Relaxed structures from a DFT study of P substituting for Si at the coincidence interface of tetragonal MoSi2(110) with Ti-terminated TiN(111)

They can include metastable forms and reference structures, such as a clean host or a free molecule. Learned potentials proposed many of the starting structures, and made any amorphous part.

A periodic cell (Mo24N27PSi47Ti36), relaxed in r2SCAN with the first 30 atoms held:
135
Lattice="9.0347 0 0 4.4959 7.8367 0 1.122 0.6498 23.1592" pbc="T T T"
N 4.575 0.824 18.735
N 7.619 0.826 18.731
N 10.599 6.022 18.735
N 1.582 0.815 18.808
N 3.077 3.427 18.798
N 6.093 3.426 18.796
N 9.101 3.43 18.808
N 4.576 6.045 18.796
N 7.597 6.046 18.795
Ti 10.593 7.781 19.708
Ti 4.598 2.538 19.904
Ti 7.581 2.529 19.942
Ti 9.111 5.201 19.949
Ti 12.098 5.189 19.904
Ti 7.618 7.779 19.949
Ti 13.574 7.781 19.942
Ti 10.602 2.553 20.034
Ti 6.102 5.18 20.008
Si 3.794 1.314 22.154
Si 8.425 1.292 22.162
Si 6.063 2.586 22.18
Si 10.635 5.101 22.154
Si 12.868 6.437 22.18
Si 8.304 6.455 22.191
Mo 10.596 7.782 22.228
Mo 3.839 3.869 22.322
Mo 8.341 3.868 22.303
Mo 6.079 7.775 22.303
Si 10.629 2.568 22.502
Si 6.068 5.16 22.481
Mo 3.846 1.249 1.346
Si 6.103 2.562 1.348
Si 8.348 3.868 1.347
Mo 10.604 5.178 1.346
Si 3.832 6.483 1.348
Si 8.359 6.486 1.299
Si 6.082 7.78 1.347
Si 10.59 7.779 1.292
Mo 8.345 1.246 1.385
Si 1.607 2.576 1.416
Si 3.814 3.855 1.409
Mo 6.106 5.182 1.383
Si 2.733 0.603 3.617
Si 7.234 0.602 3.626
Si 4.959 1.893 3.616
Si 9.471 1.898 3.63
Mo 2.71 3.215 3.638
Mo 7.225 3.213 3.631
Si 4.985 4.532 3.639
Si 9.491 4.534 3.617
Si 7.211 5.822 3.635
Si 11.717 5.823 3.616
Mo 4.956 7.132 3.631
Mo 9.472 7.131 3.621
Mo 3.844 1.252 5.893
Mo 8.359 1.254 5.881
Si 6.112 2.574 5.896
Si 10.632 2.57 5.884
Si 3.835 3.866 5.887
Si 8.336 3.864 5.896
Mo 6.094 5.175 5.907
Mo 10.607 5.175 5.893
Si 8.354 6.483 5.88
Si 12.882 6.484 5.896
Si 6.073 7.772 5.896
Si 10.578 7.772 5.877
Si 7.248 0.61 8.101
Si 9.46 1.891 8.095
Mo 2.72 3.22 8.134
Si 2.723 0.598 8.17
Si 4.962 1.92 8.152
Mo 7.224 3.215 8.173
Si 4.973 4.525 8.223
Si 9.482 4.528 8.17
Si 7.205 5.817 8.214
Si 11.743 5.812 8.152
Mo 4.957 7.129 8.173
Mo 9.479 7.135 8.178
Si 10.591 2.545 10.17
P 10.606 7.787 10.237
Mo 8.325 1.233 10.345
Mo 3.87 1.235 10.363
Mo 6.083 5.167 10.444
Mo 10.605 5.204 10.363
Si 6.12 2.559 10.495
Si 3.747 3.815 10.522
Si 8.402 3.793 10.53
Si 8.33 6.469 10.491
Si 12.874 6.497 10.496
Si 6.045 7.862 10.53
Ti 10.62 2.565 12.63
Ti 10.571 7.769 12.631
Ti 4.608 2.586 12.736
Ti 9.066 5.175 12.733
Ti 12.142 5.175 12.737
Ti 7.572 7.755 12.733
Ti 7.583 2.578 12.772
Ti 13.616 7.761 12.772
Ti 6.088 5.173 12.968
N 3.084 1.687 13.864
N 6.093 1.683 13.88
N 9.109 1.689 13.872
N 4.566 4.29 13.943
N 7.611 4.292 13.939
N 10.605 4.301 13.864
N 6.083 6.933 13.939
N 9.089 6.91 13.883
N 12.099 6.913 13.88
Ti 4.597 0.817 15.041
Ti 10.603 6.045 15.041
Ti 1.577 0.816 15.097
Ti 7.595 0.812 15.055
Ti 3.08 3.43 15.087
Ti 6.086 3.417 15.134
Ti 9.1 3.427 15.097
Ti 4.565 6.044 15.134
Ti 7.603 6.049 15.133
N 4.569 2.558 16.334
N 7.617 2.558 16.337
N 10.61 2.558 16.338
N 9.106 5.156 16.335
N 12.099 5.154 16.334
N 7.576 7.798 16.336
N 10.592 7.78 16.294
N 13.617 7.799 16.337
N 6.09 5.173 16.38
Ti 6.1 1.704 17.54
Ti 9.077 6.902 17.542
Ti 12.12 6.908 17.54
Ti 3.086 1.688 17.578
Ti 9.105 1.686 17.587
Ti 4.592 4.305 17.618
Ti 7.589 4.3 17.633
Ti 10.608 4.301 17.578
Ti 6.079 6.908 17.633

A periodic cell (Mo24N27PSi47Ti36), relaxed in r2SCAN with the first 30 atoms held:
135
Lattice="9.0347 0 0 4.4959 7.8367 0 1.122 0.6498 23.1592" pbc="T T T"
N 4.575 0.824 18.735
N 7.619 0.826 18.731
N 10.599 6.022 18.735
N 1.582 0.815 18.808
N 3.077 3.427 18.798
N 6.093 3.426 18.796
N 9.101 3.43 18.808
N 4.576 6.045 18.796
N 7.597 6.046 18.795
Ti 10.593 7.781 19.708
Ti 4.598 2.538 19.904
Ti 7.581 2.529 19.942
Ti 9.111 5.201 19.949
Ti 12.098 5.189 19.904
Ti 7.618 7.779 19.949
Ti 13.574 7.781 19.942
Ti 10.602 2.553 20.034
Ti 6.102 5.18 20.008
Si 3.794 1.314 22.154
Si 8.425 1.292 22.162
Si 6.063 2.586 22.18
Si 10.635 5.101 22.154
Si 12.868 6.437 22.18
Si 8.304 6.455 22.191
Mo 10.596 7.782 22.228
Mo 3.839 3.869 22.322
Mo 8.341 3.868 22.303
Mo 6.079 7.775 22.303
Si 10.629 2.568 22.502
Si 6.068 5.16 22.481
Mo 3.844 1.248 1.346
Si 6.101 2.561 1.348
Si 8.346 3.867 1.347
Mo 10.603 5.177 1.346
Si 3.83 6.482 1.348
Si 8.357 6.486 1.299
Si 6.08 7.78 1.347
Si 10.589 7.778 1.292
Mo 8.344 1.245 1.385
Si 1.606 2.575 1.417
Si 3.813 3.854 1.409
Mo 6.105 5.181 1.383
Si 2.73 0.602 3.618
Si 7.231 0.601 3.625
Si 4.956 1.892 3.615
Si 9.468 1.896 3.631
Mo 2.707 3.213 3.639
Mo 7.223 3.212 3.631
Si 4.982 4.531 3.641
Si 9.489 4.533 3.618
Si 7.208 5.82 3.633
Si 11.715 5.822 3.614
Mo 4.953 7.131 3.631
Mo 9.469 7.13 3.621
Mo 3.837 1.257 5.893
Mo 8.354 1.251 5.882
Si 6.106 2.571 5.898
Si 10.63 2.569 5.888
Si 3.829 3.863 5.889
Si 8.33 3.86 5.894
Mo 6.087 5.171 5.906
Mo 10.608 5.167 5.893
Si 8.349 6.481 5.877
Si 12.876 6.48 5.898
Si 6.066 7.769 5.894
Si 10.576 7.771 5.874
Si 7.25 0.612 8.103
Si 9.462 1.893 8.097
Mo 9.456 7.122 8.137
Si 2.72 0.584 8.152
Si 4.958 1.906 8.169
Mo 2.696 3.207 8.179
Mo 7.22 3.214 8.173
Si 4.97 4.524 8.218
Si 9.467 4.532 8.152
Si 7.202 5.816 8.216
Si 11.728 5.817 8.169
Mo 4.953 7.127 8.173
P 10.605 2.554 10.221
Si 10.617 7.795 10.195
Mo 8.372 1.261 10.344
Mo 3.822 1.26 10.362
Mo 6.092 5.173 10.443
Mo 10.603 5.152 10.362
Si 6.129 2.519 10.504
Si 8.368 3.823 10.514
Si 3.816 3.855 10.512
Si 8.391 6.505 10.491
Si 12.843 6.526 10.504
Si 6.053 7.818 10.514
Ti 10.627 2.568 12.611
Ti 4.609 2.591 12.737
Ti 9.068 5.173 12.732
Ti 12.148 5.173 12.737
Ti 7.571 7.757 12.731
Ti 10.581 7.775 12.663
Ti 7.592 2.584 12.772
Ti 13.626 7.766 12.772
Ti 6.09 5.175 12.965
N 3.085 1.69 13.865
N 6.098 1.691 13.882
N 9.117 1.694 13.875
N 4.57 4.293 13.944
N 7.613 4.295 13.939
N 10.608 4.301 13.865
N 6.087 6.933 13.939
N 9.089 6.91 13.882
N 12.108 6.913 13.882
Ti 4.601 0.818 15.042
Ti 10.605 6.049 15.042
Ti 1.58 0.818 15.095
Ti 7.596 0.813 15.057
Ti 3.082 3.431 15.083
Ti 6.089 3.416 15.133
Ti 9.104 3.429 15.095
Ti 4.566 6.046 15.134
Ti 7.608 6.053 15.132
N 4.571 2.559 16.335
N 7.619 2.559 16.337
N 10.612 2.559 16.339
N 9.108 5.157 16.336
N 12.101 5.156 16.335
N 7.577 7.799 16.336
N 10.594 7.782 16.295
N 13.619 7.8 16.337
N 6.092 5.174 16.379
Ti 6.101 1.704 17.542
Ti 9.077 6.903 17.542
Ti 12.121 6.909 17.541
Ti 3.087 1.689 17.577
Ti 9.106 1.686 17.587
Ti 4.593 4.305 17.618
Ti 7.59 4.3 17.633
Ti 10.609 4.302 17.577
Ti 6.08 6.908 17.633

A periodic cell (Mo24N27PSi47Ti36), relaxed in r2SCAN with the first 30 atoms held:
135
Lattice="9.0347 0 0 4.4959 7.8367 0 1.122 0.6498 23.1592" pbc="T T T"
N 4.575 0.824 18.735
N 7.619 0.826 18.731
N 10.599 6.022 18.735
N 1.582 0.815 18.808
N 3.077 3.427 18.798
N 6.093 3.426 18.796
N 9.101 3.43 18.808
N 4.576 6.045 18.796
N 7.597 6.046 18.795
Ti 10.593 7.781 19.708
Ti 4.598 2.538 19.904
Ti 7.581 2.529 19.942
Ti 9.111 5.201 19.949
Ti 12.098 5.189 19.904
Ti 7.618 7.779 19.949
Ti 13.574 7.781 19.942
Ti 10.602 2.553 20.034
Ti 6.102 5.18 20.008
Si 3.794 1.314 22.154
Si 8.425 1.292 22.162
Si 6.063 2.586 22.18
Si 10.635 5.101 22.154
Si 12.868 6.437 22.18
Si 8.304 6.455 22.191
Mo 10.596 7.782 22.228
Mo 3.839 3.869 22.322
Mo 8.341 3.868 22.303
Mo 6.079 7.775 22.303
Si 10.629 2.568 22.502
Si 6.068 5.16 22.481
Mo 3.841 1.251 1.345
Si 6.098 2.564 1.348
Si 8.343 3.869 1.346
Mo 10.6 5.18 1.345
Si 3.827 6.485 1.347
Si 8.354 6.488 1.299
Si 6.077 7.783 1.347
Si 10.585 7.781 1.292
Mo 8.341 1.248 1.385
Si 1.603 2.578 1.416
Si 3.81 3.857 1.409
Mo 6.101 5.184 1.383
Si 2.724 0.607 3.618
Si 7.224 0.606 3.624
Si 4.95 1.897 3.615
Si 9.461 1.902 3.63
Mo 2.701 3.218 3.636
Mo 7.217 3.217 3.632
Si 4.976 4.537 3.64
Si 9.481 4.538 3.615
Si 7.202 5.826 3.634
Si 11.708 5.827 3.615
Mo 4.947 7.137 3.633
Mo 9.462 7.135 3.618
Mo 3.83 1.261 5.893
Mo 8.344 1.261 5.886
Si 6.097 2.581 5.897
Si 10.618 2.576 5.882
Si 3.821 3.871 5.886
Si 8.322 3.871 5.899
Mo 6.081 5.179 5.905
Mo 10.595 5.177 5.887
Si 8.34 6.488 5.881
Si 12.871 6.489 5.894
Si 6.059 7.777 5.898
Si 10.565 7.778 5.873
Si 7.228 0.624 8.101
Si 9.445 1.898 8.097
Mo 2.704 3.231 8.131
Si 11.71 5.824 8.131
Mo 9.443 7.127 8.139
Si 2.705 0.607 8.167
Si 4.951 1.914 8.166
Mo 7.208 3.234 8.193
Si 4.957 4.528 8.21
Si 9.465 4.535 8.175
Si 7.184 5.829 8.222
Mo 4.932 7.131 8.186
Si 10.578 2.566 10.172
Si 10.582 7.82 10.206
Mo 8.332 1.22 10.339
Mo 3.836 1.26 10.365
Mo 6.017 5.214 10.446
Mo 10.614 5.206 10.37
Si 6.119 2.549 10.508
Si 3.748 3.798 10.514
Si 8.39 3.81 10.536
Si 8.362 6.502 10.496
P 12.837 6.556 10.534
Si 6.076 7.888 10.52
Ti 10.633 2.564 12.637
Ti 4.613 2.594 12.743
Ti 9.081 5.171 12.73
Ti 12.167 5.191 12.707
Ti 13.625 7.738 12.749
Ti 7.575 7.756 12.74
Ti 10.562 7.787 12.682
Ti 7.601 2.572 12.776
Ti 6.11 5.164 12.967
N 3.089 1.688 13.868
N 6.1 1.692 13.887
N 9.118 1.681 13.869
N 4.577 4.293 13.942
N 7.626 4.287 13.938
N 10.618 4.306 13.86
N 6.09 6.927 13.939
N 9.089 6.907 13.888
N 12.105 6.913 13.874
Ti 10.609 6.045 15.041
Ti 1.577 0.813 15.094
Ti 4.599 0.82 15.051
Ti 7.601 0.812 15.057
Ti 3.085 3.435 15.083
Ti 6.098 3.41 15.136
Ti 9.107 3.427 15.099
Ti 4.569 6.043 15.128
Ti 7.615 6.047 15.134
N 4.572 2.56 16.336
N 7.623 2.558 16.339
N 10.616 2.557 16.336
N 9.111 5.154 16.337
N 12.104 5.155 16.333
N 7.577 7.796 16.337
N 10.596 7.78 16.296
N 13.621 7.797 16.336
N 6.093 5.173 16.379
Ti 6.102 1.703 17.542
Ti 9.079 6.902 17.543
Ti 12.123 6.907 17.539
Ti 3.087 1.688 17.579
Ti 9.107 1.686 17.586
Ti 4.594 4.304 17.617
Ti 7.59 4.299 17.633
Ti 10.61 4.301 17.576
Ti 6.081 6.908 17.633

A periodic cell (Mo24N27PSi47Ti36), relaxed in r2SCAN with the first 30 atoms held:
135
Lattice="9.0347 0 0 4.4959 7.8367 0 1.122 0.6498 23.1592" pbc="T T T"
N 4.575 0.824 18.735
N 7.619 0.826 18.731
N 10.599 6.022 18.735
N 1.582 0.815 18.808
N 3.077 3.427 18.798
N 6.093 3.426 18.796
N 9.101 3.43 18.808
N 4.576 6.045 18.796
N 7.597 6.046 18.795
Ti 10.593 7.781 19.708
Ti 4.598 2.538 19.904
Ti 7.581 2.529 19.942
Ti 9.111 5.201 19.949
Ti 12.098 5.189 19.904
Ti 7.618 7.779 19.949
Ti 13.574 7.781 19.942
Ti 10.602 2.553 20.034
Ti 6.102 5.18 20.008
Si 3.794 1.314 22.154
Si 8.425 1.292 22.162
Si 6.063 2.586 22.18
Si 10.635 5.101 22.154
Si 12.868 6.437 22.18
Si 8.304 6.455 22.191
Mo 10.596 7.782 22.228
Mo 3.839 3.869 22.322
Mo 8.341 3.868 22.303
Mo 6.079 7.775 22.303
Si 10.629 2.568 22.502
Si 6.068 5.16 22.481
Mo 3.846 1.251 1.345
Si 6.103 2.564 1.348
Si 8.348 3.87 1.347
Mo 10.605 5.181 1.345
Si 3.832 6.485 1.348
Si 8.358 6.489 1.298
Si 6.082 7.783 1.346
Si 10.59 7.781 1.292
Mo 8.346 1.248 1.386
Si 1.607 2.579 1.416
Si 3.814 3.857 1.409
Mo 6.106 5.185 1.383
Si 2.734 0.608 3.617
Si 7.234 0.607 3.624
Si 4.96 1.899 3.612
Si 9.471 1.903 3.63
Mo 2.71 3.22 3.637
Mo 7.226 3.218 3.632
Si 4.985 4.537 3.64
Si 9.492 4.539 3.617
Si 7.211 5.827 3.633
Si 11.718 5.828 3.616
Mo 4.955 7.137 3.633
Mo 9.472 7.136 3.618
Mo 3.843 1.263 5.888
Mo 8.357 1.262 5.886
Si 6.109 2.582 5.9
Si 10.633 2.578 5.882
Si 3.835 3.873 5.889
Si 8.334 3.871 5.895
Mo 6.093 5.18 5.905
Mo 10.609 5.179 5.892
Si 8.354 6.489 5.877
Si 12.881 6.489 5.901
Si 6.07 7.776 5.891
Si 10.58 7.781 5.872
Si 2.728 0.611 8.129
Si 7.255 0.622 8.106
Si 9.461 1.909 8.093
Mo 2.725 3.227 8.136
Mo 9.458 7.135 8.134
Si 4.963 1.918 8.174
Mo 7.217 3.229 8.192
Si 4.974 4.54 8.227
Si 9.481 4.532 8.166
Si 7.208 5.826 8.206
Si 11.732 5.83 8.164
Mo 4.966 7.142 8.185
Si 10.589 2.582 10.18
Si 10.611 7.81 10.197
Mo 8.385 1.241 10.34
Mo 3.816 1.249 10.37
Mo 6.087 5.235 10.446
Mo 10.601 5.186 10.364
Si 6.122 2.541 10.511
Si 3.764 3.833 10.524
Si 8.387 3.81 10.533
Si 8.41 6.491 10.481
Si 12.809 6.505 10.489
P 6.027 7.878 10.572
Ti 4.6 2.58 12.737
Ti 10.619 2.58 12.65
Ti 9.061 5.175 12.734
Ti 12.145 5.175 12.741
Ti 7.558 7.751 12.706
Ti 10.576 7.77 12.669
Ti 7.591 2.571 12.777
Ti 13.631 7.754 12.752
Ti 6.088 5.152 12.969
N 3.082 1.683 13.867
N 6.093 1.685 13.884
N 9.113 1.685 13.875
N 4.564 4.284 13.945
N 7.613 4.285 13.941
N 10.605 4.303 13.866
N 6.084 6.923 13.926
N 9.082 6.909 13.88
N 12.108 6.91 13.88
Ti 4.594 0.812 15.04
Ti 10.604 6.042 15.044
Ti 1.577 0.81 15.094
Ti 7.599 0.807 15.054
Ti 3.081 3.431 15.09
Ti 6.086 3.409 15.136
Ti 9.101 3.428 15.101
Ti 4.563 6.042 15.131
Ti 7.605 6.048 15.129
N 4.568 2.556 16.336
N 7.618 2.556 16.339
N 10.611 2.555 16.338
N 9.106 5.156 16.337
N 12.099 5.154 16.336
N 7.575 7.795 16.335
N 10.592 7.78 16.295
N 13.618 7.796 16.336
N 6.09 5.171 16.379
Ti 6.1 1.704 17.542
Ti 9.076 6.901 17.541
Ti 12.121 6.908 17.539
Ti 3.085 1.687 17.578
Ti 9.105 1.685 17.588
Ti 4.592 4.305 17.618
Ti 7.589 4.3 17.633
Ti 10.608 4.3 17.579
Ti 6.079 6.907 17.632

A periodic cell (Mo24N27PSi47Ti36), relaxed in r2SCAN with the first 30 atoms held:
135
Lattice="9.0347 0 0 4.4959 7.8367 0 1.122 0.6498 23.1592" pbc="T T T"
N 4.575 0.824 18.735
N 7.619 0.826 18.731
N 10.599 6.022 18.735
N 1.582 0.815 18.808
N 3.077 3.427 18.798
N 6.093 3.426 18.796
N 9.101 3.43 18.808
N 4.576 6.045 18.796
N 7.597 6.046 18.795
Ti 10.593 7.781 19.708
Ti 4.598 2.538 19.904
Ti 7.581 2.529 19.942
Ti 9.111 5.201 19.949
Ti 12.098 5.189 19.904
Ti 7.618 7.779 19.949
Ti 13.574 7.781 19.942
Ti 10.602 2.553 20.034
Ti 6.102 5.18 20.008
Si 3.794 1.314 22.154
Si 8.425 1.292 22.162
Si 6.063 2.586 22.18
Si 10.635 5.101 22.154
Si 12.868 6.437 22.18
Si 8.304 6.455 22.191
Mo 10.596 7.782 22.228
Mo 3.839 3.869 22.322
Mo 8.341 3.868 22.303
Mo 6.079 7.775 22.303
Si 10.629 2.568 22.502
Si 6.068 5.16 22.481
Mo 3.847 1.25 1.346
Si 6.104 2.562 1.348
Si 8.349 3.869 1.346
Mo 10.606 5.179 1.346
Si 3.833 6.484 1.348
Si 8.36 6.487 1.298
Si 6.083 7.782 1.347
Si 10.592 7.78 1.292
Mo 8.347 1.247 1.386
Si 1.609 2.577 1.416
Si 3.815 3.855 1.409
Mo 6.107 5.183 1.383
Si 2.736 0.605 3.617
Si 7.237 0.604 3.626
Si 4.962 1.895 3.615
Si 9.473 1.9 3.63
Mo 2.713 3.217 3.638
Mo 7.229 3.214 3.632
Si 4.987 4.534 3.637
Si 9.494 4.536 3.617
Si 7.214 5.824 3.634
Si 11.721 5.825 3.615
Mo 4.958 7.135 3.632
Mo 9.475 7.133 3.62
Mo 3.847 1.258 5.893
Mo 8.362 1.256 5.887
Si 6.112 2.578 5.898
Si 10.637 2.573 5.884
Si 3.839 3.869 5.89
Si 8.339 3.866 5.893
Mo 6.097 5.176 5.9
Mo 10.614 5.175 5.893
Si 8.361 6.487 5.877
Si 12.886 6.483 5.898
Si 6.076 7.773 5.893
Si 10.583 7.775 5.875
Si 7.261 0.618 8.102
Si 9.468 1.896 8.1
Mo 2.734 3.229 8.145
Si 2.722 0.607 8.158
Si 4.972 1.907 8.168
Mo 7.225 3.227 8.176
Si 4.981 4.53 8.232
Si 9.489 4.522 8.158
Si 7.206 5.819 8.172
Si 11.736 5.828 8.169
Mo 4.968 7.125 8.176
Mo 9.455 7.121 8.158
Si 10.608 2.557 10.177
Si 10.659 7.82 10.199
Mo 8.361 1.255 10.342
Mo 3.858 1.223 10.365
Mo 6.142 5.202 10.447
Mo 10.588 5.203 10.365
Si 6.13 2.549 10.506
Si 3.768 3.828 10.528
Si 8.41 3.774 10.522
P 8.406 6.514 10.527
Si 12.869 6.514 10.507
Si 6.031 7.881 10.522
Ti 10.615 2.562 12.639
Ti 4.599 2.58 12.737
Ti 9.047 5.185 12.712
Ti 12.133 5.17 12.737
Ti 7.572 7.733 12.711
Ti 10.594 7.782 12.678
Ti 7.586 2.581 12.777
Ti 13.62 7.762 12.778
Ti 6.076 5.166 12.966
N 3.084 1.681 13.861
N 6.093 1.691 13.886
N 9.11 1.69 13.877
N 4.558 4.285 13.941
N 7.607 4.293 13.937
N 10.599 4.304 13.861
N 6.082 6.929 13.937
N 9.089 6.91 13.876
N 12.105 6.909 13.887
Ti 4.596 0.817 15.043
Ti 10.602 6.044 15.043
Ti 1.581 0.814 15.095
Ti 7.597 0.814 15.063
Ti 3.078 3.429 15.089
Ti 6.083 3.412 15.134
Ti 9.1 3.432 15.094
Ti 4.559 6.043 15.134
Ti 7.604 6.05 15.127
N 4.567 2.558 16.336
N 7.617 2.56 16.338
N 10.608 2.557 16.337
N 9.105 5.156 16.335
N 12.098 5.153 16.336
N 7.575 7.796 16.336
N 10.591 7.78 16.296
N 13.618 7.798 16.339
N 6.09 5.173 16.378
Ti 6.099 1.703 17.542
Ti 9.075 6.901 17.54
Ti 12.119 6.908 17.541
Ti 3.085 1.688 17.578
Ti 9.105 1.686 17.588
Ti 4.591 4.305 17.618
Ti 7.589 4.299 17.632
Ti 10.607 4.3 17.578
Ti 6.078 6.908 17.633

A periodic cell (Mo24N27PSi47Ti36), relaxed in r2SCAN with the first 30 atoms held:
135
Lattice="9.0347 0 0 4.4959 7.8367 0 1.122 0.6498 23.1592" pbc="T T T"
N 4.575 0.824 18.735
N 7.619 0.826 18.731
N 10.599 6.022 18.735
N 1.582 0.815 18.808
N 3.077 3.427 18.798
N 6.093 3.426 18.796
N 9.101 3.43 18.808
N 4.576 6.045 18.796
N 7.597 6.046 18.795
Ti 10.593 7.781 19.708
Ti 4.598 2.538 19.904
Ti 7.581 2.529 19.942
Ti 9.111 5.201 19.949
Ti 12.098 5.189 19.904
Ti 7.618 7.779 19.949
Ti 13.574 7.781 19.942
Ti 10.602 2.553 20.034
Ti 6.102 5.18 20.008
Si 3.794 1.314 22.154
Si 8.425 1.292 22.162
Si 6.063 2.586 22.18
Si 10.635 5.101 22.154
Si 12.868 6.437 22.18
Si 8.304 6.455 22.191
Mo 10.596 7.782 22.228
Mo 3.839 3.869 22.322
Mo 8.341 3.868 22.303
Mo 6.079 7.775 22.303
Si 10.629 2.568 22.502
Si 6.068 5.16 22.481
Mo 3.843 1.248 1.346
Si 6.1 2.56 1.348
Si 8.345 3.866 1.347
Mo 10.602 5.177 1.346
Si 3.83 6.481 1.348
Si 8.356 6.485 1.298
Si 6.079 7.779 1.347
Si 10.588 7.778 1.293
Mo 8.343 1.245 1.385
Si 1.605 2.575 1.417
Si 3.812 3.853 1.409
Mo 6.104 5.181 1.383
Si 2.729 0.601 3.617
Si 7.229 0.599 3.624
Si 4.954 1.891 3.615
Si 9.466 1.895 3.631
Mo 2.706 3.212 3.638
Mo 7.222 3.21 3.631
Si 4.981 4.53 3.64
Si 9.487 4.532 3.617
Si 7.208 5.82 3.631
Si 11.713 5.821 3.615
Mo 4.951 7.131 3.631
Mo 9.467 7.129 3.62
Mo 8.352 1.249 5.886
Mo 3.836 1.25 5.892
Si 6.104 2.57 5.895
Si 10.628 2.567 5.887
Si 3.825 3.86 5.887
Si 8.329 3.862 5.895
Mo 6.086 5.17 5.901
Mo 10.602 5.168 5.892
Si 8.347 6.479 5.882
Si 12.876 6.479 5.895
Si 6.068 7.766 5.895
Si 10.572 7.768 5.874
Si 7.243 0.606 8.108
Si 9.45 1.885 8.092
Mo 9.446 7.115 8.148
Si 2.713 0.598 8.169
Si 4.961 1.898 8.158
Mo 2.723 3.221 8.152
Mo 7.212 3.218 8.176
Si 4.972 4.524 8.179
Si 9.478 4.517 8.169
Si 7.197 5.812 8.225
Si 11.724 5.821 8.158
Mo 4.955 7.116 8.176
Si 10.55 2.522 10.172
Si 10.601 7.784 10.203
Mo 8.34 1.242 10.342
Mo 3.833 1.275 10.366
Mo 6.043 5.143 10.447
Mo 10.622 5.152 10.366
Si 6.144 2.501 10.494
Si 8.38 3.805 10.531
Si 8.368 6.491 10.498
Si 12.836 6.547 10.494
Si 6.044 7.836 10.53
P 3.728 3.804 10.571
Ti 10.613 2.561 12.645
Ti 4.606 2.602 12.718
Ti 9.075 5.174 12.732
Ti 12.155 5.165 12.719
Ti 7.576 7.762 12.732
Ti 10.584 7.776 12.671
Ti 7.585 2.582 12.774
Ti 13.621 7.76 12.775
Ti 6.105 5.183 12.968
N 3.088 1.69 13.865
N 6.094 1.694 13.881
N 9.112 1.691 13.873
N 4.574 4.295 13.933
N 7.619 4.295 13.94
N 10.61 4.302 13.865
N 6.089 6.938 13.94
N 9.091 6.911 13.885
N 12.108 6.908 13.881
Ti 4.601 0.823 15.04
Ti 10.61 6.045 15.04
Ti 1.579 0.816 15.099
Ti 7.599 0.815 15.058
Ti 3.083 3.432 15.086
Ti 6.09 3.416 15.131
Ti 9.102 3.429 15.099
Ti 4.566 6.048 15.132
Ti 7.609 6.053 15.135
N 4.571 2.56 16.334
N 7.619 2.559 16.338
N 10.614 2.56 16.338
N 9.109 5.157 16.337
N 12.102 5.155 16.334
N 7.578 7.799 16.338
N 10.594 7.781 16.295
N 13.619 7.8 16.338
N 6.093 5.174 16.379
Ti 6.101 1.705 17.54
Ti 9.077 6.902 17.543
Ti 12.121 6.908 17.54
Ti 3.087 1.689 17.578
Ti 9.107 1.687 17.588
Ti 4.593 4.306 17.616
Ti 7.589 4.3 17.633
Ti 10.609 4.301 17.578
Ti 6.079 6.908 17.633
